Relaxed structures from a DFT study of EtCOOH adsorbed on bare α-MoO3(010)

They can include metastable forms and reference structures, such as a clean host or a free molecule. Learned potentials proposed many of the starting structures, and made any amorphous part.

A slab (C3H6Mo18O56), relaxed in r2SCAN+rVV10 with the first 27 atoms held:
83
Lattice="11.0355 0 0 0 11.7096 0 0 0 27" pbc="T T F"
O 2.753 3.767 5
O 6.432 3.767 5
O 10.111 3.767 5
O 2.753 7.671 5
O 6.432 7.671 5
O 10.111 7.671 5
O 2.753 11.574 5
O 6.432 11.574 5
O 10.111 11.574 5
Mo 2.754 3.602 6.657
Mo 6.432 3.602 6.657
Mo 10.111 3.602 6.657
Mo 2.754 7.505 6.657
Mo 6.432 7.505 6.657
Mo 10.111 7.505 6.657
Mo 2.754 11.409 6.657
Mo 6.432 11.409 6.657
Mo 10.111 11.409 6.657
O 2.754 1.868 6.876
O 6.432 1.868 6.876
O 10.111 1.868 6.876
O 2.754 5.771 6.876
O 6.432 5.771 6.876
O 10.111 5.771 6.876
O 2.754 9.674 6.876
O 6.432 9.674 6.876
O 10.111 9.674 6.876
O 0.909 0.002 7.205
O 8.277 -0.001 7.202
O 0.911 3.893 7.197
O 4.593 3.901 7.191
O 8.274 3.896 7.204
O 0.915 7.803 7.189
O 4.593 7.803 7.193
O 8.271 7.806 7.191
O 4.595 11.708 7.179
O 2.756 3.906 9.026
O 6.429 3.903 9.014
O 2.756 7.793 9.027
O 6.432 7.798 9.025
O 10.109 7.796 9.016
O 2.764 11.703 8.983
O 6.426 11.702 9.006
O 10.112 0.005 9.081
O 10.106 3.886 9.079
O 4.594 2.031 9.331
O 0.904 5.924 9.309
O 4.596 5.931 9.346
O 8.278 5.922 9.291
O 0.913 9.821 9.31
O 4.592 9.83 9.333
O 8.273 9.83 9.342
O 0.953 2.031 9.402
O 8.239 2.034 9.381
Mo 4.592 0.294 9.546
Mo 8.272 8.097 9.55
Mo 0.93 0.29 9.572
Mo 8.262 0.298 9.583
Mo 0.917 4.196 9.59
Mo 4.59 4.195 9.561
Mo 8.261 4.199 9.566
Mo 0.914 8.093 9.551
Mo 4.593 8.098 9.563
O 1.091 0.021 11.206
O 4.576 0.126 11.205
O 8.147 0.081 11.229
O 4.596 4.023 11.22
O 8.171 4.122 11.238
O 0.905 7.936 11.211
O 4.595 7.94 11.222
O 8.279 7.907 11.207
O 0.986 4.117 11.251
O 10.146 1.996 11.687
H 1.853 1.92 12.889
C 10.165 2.113 12.898
H 8.93 3.522 12.862
H 0.032 0.291 13.449
O 9.433 3.031 13.537
C 11.025 1.312 13.827
C 1.4 1.911 13.88
H 1.377 2.934 14.257
H 2.032 1.315 14.539
H 10.576 1.31 14.82

A slab (C3H6Mo18O56), relaxed in r2SCAN+rVV10 with the first 27 atoms held:
83
Lattice="11.0355 0 0 0 11.7096 0 0 0 27" pbc="T T F"
O 2.753 3.767 5
O 6.432 3.767 5
O 10.111 3.767 5
O 2.753 7.671 5
O 6.432 7.671 5
O 10.111 7.671 5
O 2.753 11.574 5
O 6.432 11.574 5
O 10.111 11.574 5
Mo 2.754 3.602 6.657
Mo 6.432 3.602 6.657
Mo 10.111 3.602 6.657
Mo 2.754 7.505 6.657
Mo 6.432 7.505 6.657
Mo 10.111 7.505 6.657
Mo 2.754 11.409 6.657
Mo 6.432 11.409 6.657
Mo 10.111 11.409 6.657
O 2.754 1.868 6.876
O 6.432 1.868 6.876
O 10.111 1.868 6.876
O 2.754 5.771 6.876
O 6.432 5.771 6.876
O 10.111 5.771 6.876
O 2.754 9.674 6.876
O 6.432 9.674 6.876
O 10.111 9.674 6.876
O 0.92 -0.001 7.203
O 4.588 0.002 7.205
O 0.917 3.896 7.204
O 4.589 3.893 7.197
O 8.271 3.901 7.19
O 0.914 7.806 7.192
O 4.593 7.803 7.188
O 8.272 7.802 7.192
O 8.273 11.708 7.179
O 6.434 3.907 9.026
O 10.108 3.903 9.013
O 2.752 7.797 9.016
O 6.434 7.793 9.027
O 10.111 7.799 9.025
O 6.442 11.703 8.983
O 10.105 11.702 9.006
O 2.755 0.006 9.081
O 2.749 3.886 9.08
O 8.272 2.031 9.33
O 0.921 5.922 9.294
O 4.583 5.924 9.306
O 8.275 5.931 9.346
O 0.916 9.831 9.342
O 4.592 9.821 9.31
O 8.27 9.83 9.332
O 0.882 2.034 9.38
O 4.632 2.031 9.405
Mo 8.271 0.294 9.545
Mo 0.906 0.298 9.583
Mo 4.609 0.29 9.572
Mo 0.904 4.199 9.566
Mo 4.596 4.197 9.59
Mo 8.268 4.195 9.561
Mo 0.915 8.098 9.55
Mo 4.592 8.093 9.55
Mo 8.271 8.098 9.562
O 4.769 0.019 11.207
O 0.792 0.083 11.23
O 8.255 0.127 11.204
O 8.274 4.023 11.22
O 0.811 4.118 11.238
O 0.921 7.908 11.208
O 4.585 7.935 11.211
O 8.273 7.94 11.222
O 4.665 4.122 11.251
O 2.798 1.998 11.69
H 5.541 1.94 12.846
C 2.814 2.117 12.901
H 1.539 3.489 12.863
H 3.742 0.314 13.47
O 2.054 3.012 13.54
C 3.699 1.342 13.829
C 5.106 1.949 13.845
H 5.084 2.98 14.2
H 5.753 1.371 14.504
H 3.268 1.354 14.83

A slab (C3H6Mo18O56), relaxed in r2SCAN+rVV10 with the first 27 atoms held:
83
Lattice="11.0355 0 0 0 11.7096 0 0 0 27" pbc="T T F"
O 2.753 3.767 5
O 6.432 3.767 5
O 10.111 3.767 5
O 2.753 7.671 5
O 6.432 7.671 5
O 10.111 7.671 5
O 2.753 11.574 5
O 6.432 11.574 5
O 10.111 11.574 5
Mo 2.754 3.602 6.657
Mo 6.432 3.602 6.657
Mo 10.111 3.602 6.657
Mo 2.754 7.505 6.657
Mo 6.432 7.505 6.657
Mo 10.111 7.505 6.657
Mo 2.754 11.409 6.657
Mo 6.432 11.409 6.657
Mo 10.111 11.409 6.657
O 2.754 1.868 6.876
O 6.432 1.868 6.876
O 10.111 1.868 6.876
O 2.754 5.771 6.876
O 6.432 5.771 6.876
O 10.111 5.771 6.876
O 2.754 9.674 6.876
O 6.432 9.674 6.876
O 10.111 9.674 6.876
O 0.919 0.001 7.21
O 4.588 0 7.203
O 0.918 3.894 7.2
O 4.59 3.893 7.194
O 8.273 3.901 7.189
O 0.914 7.803 7.19
O 4.593 7.808 7.188
O 8.272 7.803 7.193
O 8.271 11.706 7.183
O 6.439 3.903 9.009
O 10.109 3.901 9.021
O 2.752 7.798 9.018
O 6.434 7.799 9.025
O 10.11 7.797 9.028
O 6.436 11.7 9.007
O 10.106 11.7 8.998
O 2.749 0.005 9.068
O 2.754 3.888 9.086
O 8.272 2.025 9.329
O 0.92 5.93 9.322
O 4.585 5.931 9.278
O 8.273 5.933 9.347
O 0.916 9.825 9.316
O 4.589 9.825 9.332
O 8.273 9.832 9.334
O 0.883 2.021 9.389
O 4.627 2.032 9.396
Mo 8.268 0.291 9.55
Mo 0.901 0.287 9.563
Mo 4.601 0.294 9.579
Mo 0.911 4.2 9.587
Mo 4.605 4.207 9.578
Mo 8.273 4.197 9.557
Mo 0.915 8.094 9.555
Mo 4.592 8.092 9.551
Mo 8.271 8.098 9.563
O 0.787 0.04 11.218
O 4.696 0.058 11.225
O 8.274 0.128 11.209
O 8.263 4.019 11.215
O 0.826 4.096 11.246
O 4.723 4.157 11.236
O 0.922 7.941 11.216
O 4.587 7.912 11.209
O 8.269 7.941 11.223
O 2.8 2.089 11.706
H 5.482 2.227 12.833
H 1.413 0.703 12.871
C 2.759 2.007 12.918
H 3.67 3.805 13.519
O 1.923 1.178 13.553
C 5.062 2.185 13.838
C 3.646 2.769 13.857
H 5.063 1.145 14.166
H 5.709 2.757 14.503
H 3.227 2.731 14.861

A slab (C3H6Mo18O56), relaxed in r2SCAN+rVV10 with the first 27 atoms held:
83
Lattice="11.0355 0 0 0 11.7096 0 0 0 27" pbc="T T F"
O 2.753 3.767 5
O 6.432 3.767 5
O 10.111 3.767 5
O 2.753 7.671 5
O 6.432 7.671 5
O 10.111 7.671 5
O 2.753 11.574 5
O 6.432 11.574 5
O 10.111 11.574 5
Mo 2.754 3.602 6.657
Mo 6.432 3.602 6.657
Mo 10.111 3.602 6.657
Mo 2.754 7.505 6.657
Mo 6.432 7.505 6.657
Mo 10.111 7.505 6.657
Mo 2.754 11.409 6.657
Mo 6.432 11.409 6.657
Mo 10.111 11.409 6.657
O 2.754 1.868 6.876
O 6.432 1.868 6.876
O 10.111 1.868 6.876
O 2.754 5.771 6.876
O 6.432 5.771 6.876
O 10.111 5.771 6.876
O 2.754 9.674 6.876
O 6.432 9.674 6.876
O 10.111 9.674 6.876
O 0.919 0.001 7.21
O 0.919 3.894 7.201
O 4.589 3.894 7.194
O 8.273 3.901 7.186
O 0.914 7.803 7.19
O 4.593 7.808 7.19
O 8.271 7.803 7.192
O 4.588 11.708 7.202
O 8.271 11.706 7.183
O 6.441 3.902 9.002
O 10.108 3.902 9.013
O 2.753 7.798 9.019
O 6.433 7.8 9.026
O 10.109 7.798 9.028
O 6.436 11.701 9.01
O 10.106 11.7 8.996
O 2.749 0.005 9.07
O 2.754 3.89 9.094
O 8.273 2.025 9.329
O 0.92 5.93 9.319
O 4.585 5.928 9.289
O 8.272 5.935 9.343
O 0.915 9.824 9.319
O 4.589 9.827 9.341
O 8.273 9.831 9.333
O 0.882 2.021 9.385
O 4.623 2.032 9.381
Mo 8.269 0.291 9.549
Mo 0.901 0.288 9.562
Mo 4.6 0.296 9.581
Mo 0.909 4.201 9.583
Mo 4.609 4.203 9.577
Mo 8.274 4.198 9.553
Mo 0.915 8.093 9.555
Mo 4.591 8.092 9.554
Mo 8.271 8.098 9.563
O 0.785 0.044 11.217
O 4.694 0.081 11.229
O 8.281 0.127 11.208
O 8.268 4.021 11.211
O 0.802 4.096 11.242
O 4.747 4.136 11.234
O 0.922 7.937 11.216
O 4.585 7.909 11.212
O 8.27 7.941 11.223
O 2.78 2.118 11.71
H 1.374 0.741 12.864
C 2.707 2.058 12.922
H 2.878 4.793 12.973
O 1.867 1.227 13.549
H 4.512 2.978 13.495
C 3.491 2.913 13.872
C 2.877 4.315 13.952
H 1.848 4.273 14.312
H 3.455 4.936 14.635
H 3.501 2.444 14.855

A slab (C3H6Mo18O56), relaxed in r2SCAN+rVV10 with the first 27 atoms held:
83
Lattice="11.0355 0 0 0 11.7096 0 0 0 27" pbc="T T F"
O 2.753 3.767 5
O 6.432 3.767 5
O 10.111 3.767 5
O 2.753 7.671 5
O 6.432 7.671 5
O 10.111 7.671 5
O 2.753 11.574 5
O 6.432 11.574 5
O 10.111 11.574 5
Mo 2.754 3.602 6.657
Mo 6.432 3.602 6.657
Mo 10.111 3.602 6.657
Mo 2.754 7.505 6.657
Mo 6.432 7.505 6.657
Mo 10.111 7.505 6.657
Mo 2.754 11.409 6.657
Mo 6.432 11.409 6.657
Mo 10.111 11.409 6.657
O 2.754 1.868 6.876
O 6.432 1.868 6.876
O 10.111 1.868 6.876
O 2.754 5.771 6.876
O 6.432 5.771 6.876
O 10.111 5.771 6.876
O 2.754 9.674 6.876
O 6.432 9.674 6.876
O 10.111 9.674 6.876
O 0.913 0.002 7.2
O 0.913 3.892 7.194
O 4.593 3.9 7.192
O 8.273 3.899 7.198
O 0.914 7.805 7.187
O 4.594 7.803 7.193
O 8.271 7.803 7.194
O 4.594 11.706 7.189
O 8.273 11.706 7.196
O 2.754 3.898 9.024
O 6.43 3.896 9.021
O 2.758 7.798 9.025
O 6.433 7.802 9.031
O 10.106 7.8 9.026
O 2.756 11.705 9.014
O 6.431 11.703 9.03
O 10.111 11.707 9.041
O 10.113 3.893 9.056
O 4.593 2.025 9.335
O 8.269 2.022 9.338
O 0.911 5.936 9.296
O 4.595 5.929 9.346
O 8.272 5.927 9.35
O 0.915 9.823 9.312
O 4.592 9.835 9.343
O 8.271 9.837 9.35
O 0.922 2.025 9.416
Mo 0.919 0.281 9.567
Mo 4.59 0.291 9.563
Mo 8.269 0.29 9.567
Mo 0.919 4.209 9.575
Mo 4.593 4.194 9.562
Mo 8.268 4.193 9.569
Mo 0.915 8.093 9.555
Mo 4.593 8.099 9.566
Mo 8.271 8.099 9.568
O 0.964 0.034 11.214
O 4.575 0.135 11.223
O 8.248 0.144 11.231
O 4.59 4.021 11.22
O 8.222 4.021 11.226
O 0.969 4.128 11.235
O 0.918 7.935 11.213
O 4.589 7.936 11.223
O 8.272 7.932 11.224
H 9.281 1.749 12.486
O 10.181 2.11 12.471
H 1.648 2.138 12.619
C 10.863 1.425 13.432
C 1.229 1.935 13.606
H 2.186 0.023 13.908
O 10.35 0.536 14.059
H 1.147 2.915 14.089
C 2.098 0.986 14.411
H 3.097 1.402 14.538
H 1.667 0.805 15.395
